Relaxed structures from a DFT study of the fcc Cu(111) / 6.8 F atoms per nm² / hcp Ru(0001) junction

They can include metastable forms and reference structures, such as a clean host or a free molecule. Learned potentials proposed many of the starting structures, and made any amorphous part.

The stack (Cu72F5Ru60), relaxed in r2SCAN under constraints:
137
Lattice="9.2425 0 0 -4.6212 8.0042 0 0 0 35" pbc="T T F"
Cu 5.332 0.205 6.5
Cu 2.844 0.821 6.5
Cu 0.355 1.437 6.5
Cu 7.11 2.052 6.5
Cu 4.621 2.668 6.5
Cu 2.133 3.284 6.5
Cu -0.355 3.899 6.5
Cu 6.399 4.515 6.5
Cu 3.91 5.131 6.5
Cu 1.422 5.747 6.5
Cu -1.066 6.362 6.5
Cu -3.555 6.978 6.5
Cu 3.199 7.594 6.5
Cu 1.422 0.41 8.544
Cu 8.176 1.026 8.544
Cu 5.688 1.642 8.544
Cu 3.199 2.258 8.544
Cu 0.711 2.873 8.544
Cu -1.777 3.489 8.544
Cu 4.977 4.105 8.544
Cu 2.488 4.72 8.544
Cu 0 5.336 8.544
Cu -2.488 5.952 8.544
Cu 4.266 6.568 8.544
Cu 1.777 7.183 8.544
Cu -0.711 7.799 8.544
Cu 6.753 0.602 10.55
Cu 6.048 3.06 10.545
Cu 5.317 5.51 10.543
Cu 2.837 6.151 10.544
Cu 0.353 6.779 10.547
Cu 9.237 0.004 10.596
Cu 4.249 1.242 10.581
Cu -0.696 2.442 10.626
Cu 3.521 3.691 10.593
Cu 1.05 4.287 10.628
Cu -1.426 4.902 10.573
Cu -2.133 7.409 10.562
Cu 1.757 1.847 10.666
Cu -1.062 6.359 12.532
Cu -3.519 6.916 12.521
Cu 5.343 0.25 12.59
Cu 2.853 0.751 12.64
Cu 7.105 1.991 12.596
Cu 4.669 2.749 12.554
Cu 6.382 4.473 12.589
Cu 3.871 5.176 12.605
Cu 1.363 5.773 12.57
Cu 3.179 7.536 12.595
Cu 2.087 3.372 12.736
Cu -0.415 3.86 12.688
Cu 0.308 1.38 12.761
F 2.856 2.07 14.218
Cu -2.543 5.759 14.591
Cu 0.408 7.036 14.629
Cu 6.979 0.493 14.676
Cu 4.845 1.691 14.732
Cu 6.867 3.116 14.688
Cu 4.717 4.366 14.714
Cu 2.555 5.77 14.672
Cu 4.571 6.975 14.652
F 0.523 0.898 14.844
F -0.553 5.209 14.859
F -1.691 7.59 15.221
F 0.926 3.25 15.579
Cu 8.603 0.401 16.724
Cu 1.798 1.704 16.678
Cu 6.359 1.741 16.729
Cu -0.731 3.046 16.725
Cu 6.307 4.403 16.744
Cu 4.064 5.71 16.732
Cu 1.79 7.081 16.717
Cu 4.162 0.434 16.774
Cu 4.111 3.056 16.763
Cu 1.881 4.515 16.756
Cu -0.489 5.714 16.817
Cu -3 7.017 16.775
Ru 2.513 0.396 18.858
Ru 7.147 0.388 18.894
Ru 0.219 1.719 18.878
Ru 4.827 1.716 18.901
Ru 2.518 3.039 18.879
Ru 7.144 3.059 18.88
Ru 0.216 4.37 18.901
Ru 4.828 4.39 18.915
Ru -2.092 5.718 18.89
Ru 2.519 5.722 18.892
Ru 0.212 7.044 18.894
Ru 4.827 7.061 18.888
Ru 4.062 0.38 20.979
Ru 8.683 0.387 20.976
Ru 1.752 1.713 20.971
Ru 6.372 1.715 20.982
Ru -0.558 3.047 20.977
Ru 4.061 3.052 20.98
Ru 1.756 4.384 20.976
Ru 6.372 4.385 20.981
Ru -0.556 5.715 20.978
Ru 4.064 5.721 20.989
Ru -2.868 7.052 20.97
Ru 1.754 7.057 20.984
Ru 2.522 0.382 23.132
Ru 7.144 0.384 23.138
Ru 0.212 1.717 23.134
Ru 4.831 1.716 23.136
Ru 2.521 3.049 23.135
Ru 7.143 3.051 23.136
Ru 0.211 4.383 23.135
Ru 4.832 4.385 23.14
Ru -2.1 5.72 23.136
Ru 2.521 5.719 23.138
Ru 0.211 7.052 23.136
Ru 4.834 7.054 23.135
Ru 4.067 0.383 25.286
Ru 8.688 0.383 25.286
Ru 1.756 1.717 25.286
Ru 6.378 1.717 25.286
Ru -0.554 3.051 25.286
Ru 4.067 3.051 25.286
Ru 1.756 4.385 25.286
Ru 6.378 4.385 25.286
Ru -0.554 5.719 25.286
Ru 4.067 5.719 25.286
Ru -2.865 7.053 25.286
Ru 1.756 7.053 25.286
Ru 2.526 0.383 27.432
Ru 7.148 0.383 27.432
Ru 0.216 1.717 27.432
Ru 4.837 1.717 27.432
Ru 2.526 3.051 27.432
Ru 7.148 3.051 27.432
Ru 0.216 4.385 27.432
Ru 4.837 4.385 27.432
Ru -2.095 5.719 27.432
Ru 2.526 5.719 27.432
Ru 0.216 7.053 27.432
Ru 4.837 7.053 27.432

The stack (Cu70F5Ru60), relaxed in r2SCAN under constraints:
135
Lattice="9.2425 0 0 -4.6212 8.0042 0 0 0 35" pbc="T T F"
Cu 5.332 0.205 6.5
Cu 2.844 0.821 6.5
Cu 0.355 1.437 6.5
Cu 7.11 2.052 6.5
Cu 4.621 2.668 6.5
Cu 2.133 3.284 6.5
Cu -0.355 3.899 6.5
Cu 6.399 4.515 6.5
Cu 3.91 5.131 6.5
Cu 1.422 5.747 6.5
Cu -1.066 6.362 6.5
Cu -3.555 6.978 6.5
Cu 3.199 7.594 6.5
Cu 1.422 0.41 8.544
Cu 8.176 1.026 8.544
Cu 5.688 1.642 8.544
Cu 3.199 2.258 8.544
Cu 0.711 2.873 8.544
Cu -1.777 3.489 8.544
Cu 4.977 4.105 8.544
Cu 2.488 4.72 8.544
Cu 0 5.336 8.544
Cu -2.488 5.952 8.544
Cu 4.266 6.568 8.544
Cu 1.777 7.183 8.544
Cu -0.711 7.799 8.544
Cu 6.756 0.611 10.516
Cu 6.04 3.073 10.525
Cu 2.825 6.137 10.53
Cu 4.23 1.233 10.566
Cu 1.775 1.828 10.646
Cu -0.696 2.437 10.577
Cu 3.522 3.683 10.555
Cu 1.07 4.284 10.599
Cu -1.407 4.94 10.585
Cu 5.346 5.553 10.577
Cu 0.329 6.753 10.596
Cu -4.604 7.98 10.618
Cu -2.141 7.389 10.692
Cu 5.329 0.263 12.496
Cu 7.091 2.029 12.544
Cu 4.624 2.748 12.536
Cu 3.903 5.094 12.537
Cu 3.133 7.534 12.529
Cu 0.325 1.426 12.648
Cu -0.363 3.863 12.596
Cu 6.443 4.477 12.55
Cu 1.457 5.721 12.595
Cu 2.872 0.864 12.706
Cu 2.115 3.303 12.699
Cu -1.047 6.363 12.718
Cu -3.63 6.894 12.783
F -2.259 6.93 14.408
F 0.095 5.593 14.538
Cu 7.769 0.772 14.592
F 0.613 1.014 14.633
F 3.384 1.41 14.626
Cu 5.505 1.778 14.579
Cu -1.803 3.324 14.559
Cu 5.132 4.388 14.565
Cu 3.552 6.258 14.582
Cu 1.281 7.265 14.583
F 1.675 3.44 15.19
Cu -2.097 7.16 16.432
Cu 2.582 1.854 16.465
Cu 0.06 3.253 16.472
Cu 2.679 4.666 16.463
Cu 0.211 0.51 16.551
Cu 4.936 0.501 16.598
Cu 7.115 1.932 16.596
Cu 4.906 3.191 16.616
Cu -2.165 4.566 16.571
Cu 4.882 5.847 16.573
Cu 0.231 5.924 16.551
Cu 2.602 7.249 16.605
Ru 3.305 0.546 18.638
Ru 7.953 0.565 18.703
Ru 1.025 1.887 18.652
Ru 5.624 1.878 18.725
Ru -1.288 3.222 18.681
Ru 3.306 3.214 18.669
Ru 1.021 4.538 18.663
Ru 5.628 4.553 18.725
Ru -1.305 5.893 18.666
Ru 3.312 5.871 18.692
Ru -3.6 7.224 18.664
Ru 1.004 7.201 18.698
Ru 4.856 0.543 20.777
Ru 0.246 0.552 20.77
Ru 2.551 1.879 20.759
Ru 7.173 1.882 20.783
Ru 0.246 3.213 20.765
Ru 4.854 3.215 20.785
Ru 2.549 4.547 20.768
Ru -2.067 4.553 20.771
Ru 0.242 5.873 20.768
Ru 4.864 5.891 20.777
Ru -2.068 7.217 20.761
Ru 2.553 7.221 20.773
Ru 3.32 0.546 22.924
Ru 7.944 0.547 22.932
Ru 1.013 1.882 22.923
Ru 5.631 1.88 22.933
Ru -1.298 3.216 22.929
Ru 3.318 3.214 22.929
Ru 1.01 4.548 22.927
Ru 5.632 4.551 22.931
Ru -1.3 5.885 22.926
Ru 3.321 5.884 22.93
Ru -3.609 7.218 22.926
Ru 1.01 7.216 22.927
Ru 0.245 0.547 25.078
Ru 4.867 0.547 25.078
Ru 2.556 1.881 25.078
Ru 7.177 1.881 25.078
Ru 0.245 3.215 25.078
Ru 4.867 3.215 25.078
Ru -2.065 4.549 25.078
Ru 2.556 4.549 25.078
Ru 0.245 5.883 25.078
Ru 4.867 5.883 25.078
Ru -2.065 7.217 25.078
Ru 2.556 7.217 25.078
Ru 3.326 0.547 27.225
Ru 7.947 0.547 27.225
Ru 1.015 1.881 27.225
Ru 5.637 1.881 27.225
Ru -1.295 3.215 27.225
Ru 3.326 3.215 27.225
Ru 1.015 4.549 27.225
Ru 5.637 4.549 27.225
Ru -1.295 5.883 27.225
Ru 3.326 5.883 27.225
Ru -3.606 7.217 27.225
Ru 1.015 7.217 27.225

The stack (Cu72F5Ru60), relaxed in r2SCAN under constraints:
137
Lattice="9.2425 0 0 -4.6212 8.0042 0 0 0 35" pbc="T T F"
Cu 5.332 0.205 6.5
Cu 2.844 0.821 6.5
Cu 0.355 1.437 6.5
Cu 7.11 2.052 6.5
Cu 4.621 2.668 6.5
Cu 2.133 3.284 6.5
Cu -0.355 3.899 6.5
Cu 6.399 4.515 6.5
Cu 3.91 5.131 6.5
Cu 1.422 5.747 6.5
Cu -1.066 6.362 6.5
Cu -3.555 6.978 6.5
Cu 3.199 7.594 6.5
Cu 1.422 0.41 8.544
Cu 8.176 1.026 8.544
Cu 5.688 1.642 8.544
Cu 3.199 2.258 8.544
Cu 0.711 2.873 8.544
Cu -1.777 3.489 8.544
Cu 4.977 4.105 8.544
Cu 2.488 4.72 8.544
Cu 0 5.336 8.544
Cu -2.488 5.952 8.544
Cu 4.266 6.568 8.544
Cu 1.777 7.183 8.544
Cu -0.711 7.799 8.544
Cu 6.737 0.604 10.55
Cu 6.023 3.074 10.541
Cu 0.001 0.005 10.576
Cu 4.245 1.225 10.554
Cu 1.775 1.86 10.613
Cu -0.701 2.449 10.582
Cu 3.554 3.688 10.596
Cu 1.079 4.319 10.639
Cu -1.425 4.897 10.563
Cu 5.336 5.547 10.558
Cu 2.825 6.143 10.602
Cu 0.362 6.743 10.596
Cu -2.138 7.386 10.561
Cu 7.078 2.034 12.531
Cu -1.122 6.322 12.549
Cu 5.293 0.2 12.565
Cu 2.836 0.801 12.621
Cu 4.639 2.641 12.608
Cu -0.359 3.876 12.595
Cu 6.389 4.49 12.583
Cu 3.955 5.148 12.587
Cu -3.565 6.994 12.617
Cu 3.185 7.636 12.557
Cu 0.363 1.415 12.666
Cu 2.16 3.287 12.661
Cu 1.424 5.779 12.745
Cu 5.714 1.511 14.634
Cu -1.871 3.418 14.586
Cu 4.265 6.69 14.614
Cu -0.72 7.613 14.611
Cu 1.525 0.313 14.705
Cu 3.407 1.995 14.727
F 0.04 2.882 14.693
F 2.45 3.824 14.689
Cu 5.007 4.053 14.652
F -0.061 5.642 14.671
Cu -2.672 5.851 14.672
F 2.295 6.476 14.73
F 7.66 0.875 15.052
Cu 0.04 0.202 16.721
Cu 4.632 0.418 16.75
Cu 0.032 2.968 16.699
Cu 2.423 4.225 16.687
Cu 4.748 5.587 16.726
Cu -0.047 5.67 16.684
Cu 2.312 6.894 16.703
Cu -2.257 7.046 16.737
Cu 2.27 1.559 16.792
Cu 6.957 1.681 16.793
Cu 4.704 2.922 16.755
Cu -2.333 4.35 16.751
Ru 0.807 4.302 18.848
Ru 3.124 0.292 18.926
Ru 7.731 0.281 18.884
Ru 0.778 1.627 18.88
Ru 5.436 1.631 18.917
Ru -1.501 2.971 18.887
Ru 3.114 2.955 18.886
Ru 5.412 4.293 18.914
Ru -1.506 5.635 18.881
Ru 3.12 5.624 18.86
Ru -3.815 6.965 18.9
Ru 0.793 6.968 18.858
Ru 1.569 0.297 20.988
Ru 6.193 0.288 20.989
Ru -0.745 1.626 20.985
Ru 3.88 1.635 20.999
Ru 1.565 2.967 20.973
Ru 6.197 2.967 20.998
Ru -0.731 4.299 20.982
Ru 3.88 4.299 20.987
Ru -3.046 5.632 20.988
Ru 1.57 5.628 20.969
Ru -0.736 6.966 20.989
Ru 3.879 6.961 20.981
Ru 3.112 0.296 23.139
Ru 7.733 0.294 23.134
Ru 0.801 1.632 23.133
Ru 5.424 1.63 23.138
Ru -1.506 2.966 23.135
Ru 3.109 2.967 23.136
Ru 0.803 4.299 23.13
Ru 5.422 4.3 23.138
Ru -1.508 5.631 23.135
Ru 3.109 5.632 23.131
Ru -3.82 6.967 23.137
Ru 0.803 6.963 23.132
Ru 1.568 0.297 25.287
Ru 6.19 0.297 25.287
Ru -0.742 1.631 25.287
Ru 3.879 1.631 25.287
Ru 1.568 2.965 25.287
Ru 6.19 2.965 25.287
Ru -0.742 4.299 25.287
Ru 3.879 4.299 25.287
Ru -3.053 5.633 25.287
Ru 1.568 5.633 25.287
Ru -0.742 6.967 25.287
Ru 3.879 6.967 25.287
Ru 3.109 0.297 27.434
Ru 7.73 0.297 27.434
Ru 0.798 1.631 27.434
Ru 5.42 1.631 27.434
Ru -1.512 2.965 27.434
Ru 3.109 2.965 27.434
Ru 0.798 4.299 27.434
Ru 5.42 4.299 27.434
Ru -1.512 5.633 27.434
Ru 3.109 5.633 27.434
Ru -3.823 6.967 27.434
Ru 0.798 6.967 27.434

The stack (Cu70F5Ru60), relaxed in r2SCAN under constraints:
135
Lattice="9.2425 0 0 -4.6212 8.0042 0 0 0 35" pbc="T T F"
Cu 5.332 0.205 6.5
Cu 2.844 0.821 6.5
Cu 0.355 1.437 6.5
Cu 7.11 2.052 6.5
Cu 4.621 2.668 6.5
Cu 2.133 3.284 6.5
Cu -0.355 3.899 6.5
Cu 6.399 4.515 6.5
Cu 3.91 5.131 6.5
Cu 1.422 5.747 6.5
Cu -1.066 6.362 6.5
Cu -3.555 6.978 6.5
Cu 3.199 7.594 6.5
Cu 1.422 0.41 8.544
Cu 8.176 1.026 8.544
Cu 5.688 1.642 8.544
Cu 3.199 2.258 8.544
Cu 0.711 2.873 8.544
Cu -1.777 3.489 8.544
Cu 4.977 4.105 8.544
Cu 2.488 4.72 8.544
Cu 0 5.336 8.544
Cu -2.488 5.952 8.544
Cu 4.266 6.568 8.544
Cu 1.777 7.183 8.544
Cu -0.711 7.799 8.544
Cu 4.264 1.215 10.548
Cu 3.55 3.687 10.548
Cu 1.052 4.3 10.547
Cu 5.333 5.54 10.546
Cu 9.221 0.015 10.605
Cu 6.777 0.609 10.607
Cu 1.756 1.825 10.61
Cu -0.729 2.429 10.606
Cu 6.058 3.062 10.609
Cu -1.453 4.939 10.573
Cu 2.835 6.169 10.608
Cu 0.345 6.73 10.573
Cu -2.105 7.393 10.573
Cu 5.326 0.143 12.497
Cu -0.409 3.917 12.5
Cu -3.513 7 12.494
Cu 2.887 0.844 12.636
Cu 4.575 2.62 12.569
Cu 2.111 3.333 12.568
Cu 6.344 4.537 12.632
Cu 3.964 5.113 12.568
Cu 1.417 5.681 12.634
Cu -1.073 6.355 12.639
Cu 0.409 1.503 12.724
Cu 7.007 2.059 12.727
Cu 3.23 7.498 12.727
F 8.177 1.023 14.265
F -1.282 3.684 14.509
F 1.362 7.51 14.508
F -3.275 7.888 14.508
Cu 5.016 1.29 14.6
Cu 2.861 2.381 14.635
Cu 0.747 3.639 14.602
Cu 5.043 3.746 14.635
Cu 2.767 4.956 14.635
Cu 4.911 6.155 14.599
F -1.064 6.361 14.59
Cu 8.181 1.028 16.437
Cu -1.079 3.681 16.541
Cu -1.062 6.366 16.518
Cu -3.377 7.72 16.539
Cu 1.271 7.693 16.541
Cu 3.579 1.063 16.606
Cu 1.292 2.365 16.602
Cu 5.846 2.398 16.601
Cu 3.559 3.696 16.618
Cu 1.268 4.997 16.607
Cu 5.83 5.029 16.605
Cu 3.54 6.325 16.602
Ru 2.016 1.019 18.701
Ru 6.651 1.024 18.68
Ru -0.304 2.353 18.68
Ru 4.323 2.368 18.748
Ru 2.024 3.697 18.747
Ru 6.646 3.7 18.701
Ru -0.306 5.038 18.691
Ru 4.324 5.024 18.748
Ru -2.593 6.371 18.691
Ru 2.01 6.369 18.701
Ru -0.295 7.685 18.691
Ru 4.324 7.712 18.68
Ru 3.556 1.023 20.798
Ru 8.179 1.028 20.785
Ru 1.243 2.357 20.796
Ru 5.875 2.36 20.796
Ru -1.058 3.694 20.792
Ru 3.558 3.696 20.809
Ru 1.244 5.035 20.798
Ru 5.874 5.032 20.798
Ru -1.063 6.365 20.793
Ru 3.556 6.371 20.796
Ru -3.377 7.695 20.792
Ru 1.247 7.703 20.792
Ru 6.639 1.028 22.949
Ru -0.295 2.361 22.949
Ru 4.327 7.7 22.949
Ru 2.015 1.027 22.951
Ru 4.33 2.36 22.958
Ru 2.013 3.696 22.959
Ru 6.64 3.696 22.951
Ru -0.295 5.03 22.95
Ru 4.329 5.033 22.958
Ru -2.604 6.365 22.95
Ru 2.016 6.366 22.951
Ru -0.293 7.697 22.951
Ru 3.562 1.028 25.102
Ru 8.183 1.028 25.102
Ru 1.251 2.362 25.102
Ru 5.873 2.362 25.102
Ru -1.059 3.696 25.102
Ru 3.562 3.696 25.102
Ru 1.251 5.03 25.102
Ru 5.873 5.03 25.102
Ru -1.059 6.364 25.102
Ru 3.562 6.364 25.102
Ru -3.37 7.698 25.102
Ru 1.251 7.698 25.102
Ru 2.022 1.028 27.249
Ru 6.643 1.028 27.249
Ru -0.289 2.362 27.249
Ru 4.332 2.362 27.249
Ru 2.022 3.696 27.249
Ru 6.643 3.696 27.249
Ru -0.289 5.03 27.249
Ru 4.332 5.03 27.249
Ru -2.6 6.364 27.249
Ru 2.022 6.364 27.249
Ru -0.289 7.698 27.249
Ru 4.332 7.698 27.249

The stack (Cu71F5Ru60), relaxed in r2SCAN under constraints:
136
Lattice="9.2425 0 0 -4.6212 8.0042 0 0 0 35" pbc="T T F"
Cu 5.332 0.205 6.5
Cu 2.844 0.821 6.5
Cu 0.355 1.437 6.5
Cu 7.11 2.052 6.5
Cu 4.621 2.668 6.5
Cu 2.133 3.284 6.5
Cu -0.355 3.899 6.5
Cu 6.399 4.515 6.5
Cu 3.91 5.131 6.5
Cu 1.422 5.747 6.5
Cu -1.066 6.362 6.5
Cu -3.555 6.978 6.5
Cu 3.199 7.594 6.5
Cu 1.422 0.41 8.544
Cu 8.176 1.026 8.544
Cu 5.688 1.642 8.544
Cu 3.199 2.258 8.544
Cu 0.711 2.873 8.544
Cu -1.777 3.489 8.544
Cu 4.977 4.105 8.544
Cu 2.488 4.72 8.544
Cu 0 5.336 8.544
Cu -2.488 5.952 8.544
Cu 4.266 6.568 8.544
Cu 1.777 7.183 8.544
Cu -0.711 7.799 8.544
Cu 4.263 1.204 10.537
Cu 6.057 3.034 10.549
Cu 5.307 5.531 10.546
Cu -2.155 7.374 10.534
Cu 6.758 0.616 10.6
Cu 1.774 1.839 10.597
Cu 3.526 3.691 10.564
Cu -1.414 4.884 10.559
Cu 2.82 6.128 10.593
Cu 0.371 6.751 10.586
Cu 4.611 8.001 10.578
Cu -0.72 2.461 10.656
Cu 1.047 4.3 10.674
Cu 4.628 2.65 12.507
Cu 6.36 4.465 12.51
Cu -1.128 6.313 12.5
Cu 5.311 0.211 12.616
Cu 2.905 0.756 12.582
Cu 0.342 1.368 12.609
Cu 2.158 3.164 12.637
Cu 3.943 5.111 12.616
Cu -3.559 6.953 12.601
Cu 3.211 7.547 12.6
Cu 7.074 2.011 12.709
Cu -0.428 3.912 12.742
Cu 1.345 5.834 12.758
F 2.189 4.489 14.124
F 0.707 2.015 14.491
Cu -2.527 5.763 14.548
Cu 4.023 1.741 14.628
Cu 5.101 3.943 14.555
Cu 4.301 6.55 14.637
Cu -0.567 7.351 14.567
Cu 1.766 0.218 14.685
F 7.185 1.872 14.704
Cu 1.89 7.484 14.659
F -0.743 4.33 14.831
Cu 3.258 3.881 16.214
Cu 0.356 5.723 16.233
Cu 0.35 2.148 16.463
Cu -1.867 3.962 16.525
F 1.28 3.959 16.488
Cu 5.099 0.066 16.634
Cu 7.385 1.109 16.561
Cu 5.208 2.574 16.634
Cu 5.229 5.287 16.603
Cu 2.853 6.553 16.647
Cu -1.866 6.755 16.645
Cu 2.861 1.26 16.672
Cu -4.188 7.771 16.672
Ru 1.279 1.243 18.738
Ru -1.019 2.576 18.704
Ru 3.593 2.604 18.746
Ru 5.932 3.915 18.733
Ru 3.601 5.224 18.73
Ru -1.019 5.262 18.713
Ru 1.27 6.577 18.718
Ru 5.922 1.257 18.767
Ru 1.287 3.916 18.758
Ru -3.327 6.576 18.792
Ru -1.021 7.919 18.793
Ru 3.582 7.935 18.768
Ru 2.83 1.254 20.835
Ru 7.457 1.254 20.847
Ru 0.514 2.581 20.819
Ru 5.139 2.586 20.841
Ru -1.787 3.916 20.821
Ru 2.829 3.915 20.826
Ru 5.135 5.239 20.847
Ru 0.517 5.253 20.811
Ru -1.784 6.577 20.847
Ru 2.826 6.575 20.819
Ru -4.105 7.916 20.847
Ru 0.523 7.914 20.849
Ru 1.286 1.247 22.992
Ru 5.91 1.246 22.994
Ru -1.019 2.581 22.989
Ru 3.599 2.582 22.995
Ru 1.287 3.914 22.99
Ru 5.914 3.912 22.992
Ru -1.017 5.244 22.991
Ru 3.597 5.246 22.993
Ru -3.334 6.58 22.996
Ru 1.289 6.576 22.991
Ru -1.023 7.917 22.998
Ru 3.597 7.911 22.994
Ru 2.834 1.242 25.142
Ru 7.455 1.242 25.142
Ru 0.523 2.576 25.142
Ru 5.144 2.576 25.142
Ru -1.788 3.91 25.142
Ru 2.834 3.91 25.142
Ru 0.523 5.244 25.142
Ru 5.144 5.244 25.142
Ru -1.788 6.578 25.142
Ru 2.834 6.578 25.142
Ru -4.098 7.912 25.142
Ru 0.523 7.912 25.142
Ru 1.293 1.242 27.288
Ru 5.915 1.242 27.288
Ru -1.017 2.576 27.288
Ru 3.604 2.576 27.288
Ru 1.293 3.91 27.288
Ru 5.915 3.91 27.288
Ru -1.017 5.244 27.288
Ru 3.604 5.244 27.288
Ru -3.328 6.578 27.288
Ru 1.293 6.578 27.288
Ru -1.017 7.912 27.288
Ru 3.604 7.912 27.288

The stack (Cu69F5Ru60), relaxed in r2SCAN under constraints:
134
Lattice="9.2425 0 0 -4.6212 8.0042 0 0 0 35" pbc="T T F"
Cu 5.332 0.205 6.5
Cu 2.844 0.821 6.5
Cu 0.355 1.437 6.5
Cu 7.11 2.052 6.5
Cu 4.621 2.668 6.5
Cu 2.133 3.284 6.5
Cu -0.355 3.899 6.5
Cu 6.399 4.515 6.5
Cu 3.91 5.131 6.5
Cu 1.422 5.747 6.5
Cu -1.066 6.362 6.5
Cu -3.555 6.978 6.5
Cu 3.199 7.594 6.5
Cu 1.422 0.41 8.544
Cu 8.176 1.026 8.544
Cu 5.688 1.642 8.544
Cu 3.199 2.258 8.544
Cu 0.711 2.873 8.544
Cu -1.777 3.489 8.544
Cu 4.977 4.105 8.544
Cu 2.488 4.72 8.544
Cu 0 5.336 8.544
Cu -2.488 5.952 8.544
Cu 4.266 6.568 8.544
Cu 1.777 7.183 8.544
Cu -0.711 7.799 8.544
Cu 6.78 0.572 10.535
Cu 1.068 4.29 10.536
Cu -1.441 4.924 10.527
Cu 0.371 6.765 10.497
Cu 4.236 1.255 10.589
Cu 1.764 1.829 10.636
Cu -0.695 2.43 10.557
Cu 6.015 3.08 10.55
Cu 3.558 3.7 10.631
Cu 5.324 5.545 10.639
Cu 2.873 6.143 10.61
Cu -2.157 7.419 10.593
Cu 4.623 7.997 10.677
Cu 5.323 0.19 12.492
Cu 7.074 2.006 12.474
Cu -0.403 3.894 12.52
Cu 1.386 5.698 12.531
Cu -0.994 6.419 12.467
Cu 2.071 3.305 12.612
Cu 6.465 4.477 12.604
Cu 2.86 0.857 12.695
Cu 0.315 1.46 12.741
Cu 4.657 2.655 12.675
Cu 3.891 5.133 12.704
Cu -3.485 6.955 12.687
Cu 3.117 7.613 12.69
F 4.16 3.893 14.37
F 3.551 6.604 14.391
Cu 5.952 1.305 14.509
Cu -1.596 3.06 14.507
Cu 0.784 4.3 14.526
Cu -1.41 5.437 14.542
Cu 0.67 6.877 14.524
F 2.897 1.243 14.678
F -3.111 6.699 14.736
F 0.276 1.127 14.771
Cu 1.594 0.119 16.325
Cu 3.862 4.065 16.346
Cu 3.986 1.378 16.363
Cu 8.343 1.432 16.379
Cu 1.558 2.843 16.4
Cu -3.029 5.328 16.44
Cu 3.781 6.729 16.365
Cu 6.169 0.051 16.502
Cu 6.192 2.76 16.455
Cu -0.714 4.107 16.495
Cu 1.552 5.45 16.468
Cu -0.685 6.738 16.514
Ru 0.03 0.079 18.515
Ru 2.336 1.414 18.514
Ru 4.63 2.751 18.54
Ru 2.353 4.088 18.541
Ru 4.641 5.425 18.528
Ru -2.296 6.775 18.54
Ru 4.631 0.098 18.59
Ru 6.972 1.415 18.571
Ru 0.028 2.734 18.562
Ru -2.29 4.094 18.571
Ru 0.028 5.419 18.615
Ru 2.355 6.751 18.573
Ru 1.568 0.091 20.635
Ru -0.74 1.415 20.638
Ru 3.874 1.426 20.649
Ru 1.571 2.752 20.638
Ru 6.184 2.754 20.647
Ru 3.882 4.09 20.635
Ru -3.056 5.424 20.642
Ru 3.887 6.759 20.644
Ru 6.189 0.085 20.655
Ru -0.742 4.079 20.656
Ru 1.573 5.419 20.658
Ru -0.748 6.757 20.651
Ru 0.029 0.086 22.798
Ru 4.648 0.087 22.806
Ru 2.337 1.42 22.798
Ru 6.96 1.421 22.804
Ru 0.03 2.751 22.804
Ru 4.649 2.755 22.801
Ru -2.285 4.089 22.803
Ru 2.34 4.085 22.8
Ru 0.028 5.422 22.81
Ru 4.649 5.42 22.798
Ru -2.286 6.757 22.801
Ru 2.34 6.756 22.803
Ru 1.574 0.086 24.952
Ru 6.195 0.086 24.952
Ru -0.737 1.42 24.952
Ru 3.884 1.42 24.952
Ru 1.574 2.754 24.952
Ru 6.195 2.754 24.952
Ru -0.737 4.088 24.952
Ru 3.884 4.088 24.952
Ru -3.047 5.422 24.952
Ru 1.574 5.422 24.952
Ru -0.737 6.756 24.952
Ru 3.884 6.756 24.952
Ru 0.033 0.086 27.098
Ru 4.655 0.086 27.098
Ru 2.344 1.42 27.098
Ru 6.965 1.42 27.098
Ru 0.033 2.754 27.098
Ru 4.655 2.754 27.098
Ru -2.277 4.088 27.098
Ru 2.344 4.088 27.098
Ru 0.033 5.422 27.098
Ru 4.655 5.422 27.098
Ru -2.277 6.756 27.098
Ru 2.344 6.756 27.098

One of the parted halves (Cu52F), relaxed in r2SCAN with the first 26 atoms held:
53
Lattice="9.2425 0 0 -4.6212 8.0042 0 0 0 35" pbc="T T F"
Cu 5.332 0.205 6.5
Cu 2.844 0.821 6.5
Cu 0.355 1.437 6.5
Cu 7.11 2.052 6.5
Cu 4.621 2.668 6.5
Cu 2.133 3.284 6.5
Cu -0.355 3.899 6.5
Cu 6.399 4.515 6.5
Cu 3.91 5.131 6.5
Cu 1.422 5.747 6.5
Cu -1.066 6.362 6.5
Cu -3.555 6.978 6.5
Cu 3.199 7.594 6.5
Cu 1.422 0.41 8.544
Cu 8.176 1.026 8.544
Cu 5.688 1.642 8.544
Cu 3.199 2.258 8.544
Cu 0.711 2.873 8.544
Cu -1.777 3.489 8.544
Cu 4.977 4.105 8.544
Cu 2.488 4.72 8.544
Cu 0 5.336 8.544
Cu -2.488 5.952 8.544
Cu 4.266 6.568 8.544
Cu 1.777 7.183 8.544
Cu -0.711 7.799 8.544
Cu 6.759 0.592 10.591
Cu 4.26 1.222 10.555
Cu 1.773 1.831 10.558
Cu -0.72 2.452 10.564
Cu 6.033 3.068 10.559
Cu 3.553 3.7 10.591
Cu 1.06 4.295 10.563
Cu -1.428 4.918 10.564
Cu 5.32 5.538 10.592
Cu 2.846 6.147 10.591
Cu 0.35 6.766 10.558
Cu -2.156 7.374 10.591
Cu 4.61 7.984 10.591
Cu 5.305 0.199 12.58
Cu 2.85 0.826 12.58
Cu 0.357 1.467 12.561
Cu 7.096 2.055 12.583
Cu 4.621 2.64 12.581
Cu 2.116 3.264 12.578
Cu -0.365 3.888 12.586
Cu 6.423 4.476 12.564
Cu 3.883 5.039 12.635
Cu 1.371 5.725 12.559
Cu -1.062 6.35 12.581
Cu -3.482 6.994 12.634
Cu 3.127 7.643 12.633
F 4.254 6.555 13.967
